Relaxed crystal structures

Rb2InGe4As7 (Pmn21), relaxed in r2SCAN+rVV10:
{"group": "Pmn2_1", "cell": {"a": 4.004, "b": 7.754, "c": 25.064}, "sites": [["Rb", "2a", 0, 0.3204, 0.414], ["Rb", "2a", 0, 0.8111, 0.4058], ["In", "2a", 0, 0.5614, 0.691], ["Ge", "2a", 0, 0.1838, 0.0528], ["Ge", "2a", 0, 0.6822, 0.0509], ["Ge", "2a", 0, 0.0663, 0.6644], ["Ge", "2a", 0, 0.1412, 0.2797], ["As", "2a", 0, 0.4297, -0.0051], ["As", "2a", 0, 0.9364, -0.0045], ["As", "2a", 0, 0.8021, 0.6134], ["As", "2a", 0, 0.3271, 0.6112], ["As", "2a", 0, 0.4471, 0.2566], ["As", "2a", 0, 0.8894, 0.2212], ["As", "2a", 0, 0.9282, 0.8329]]}
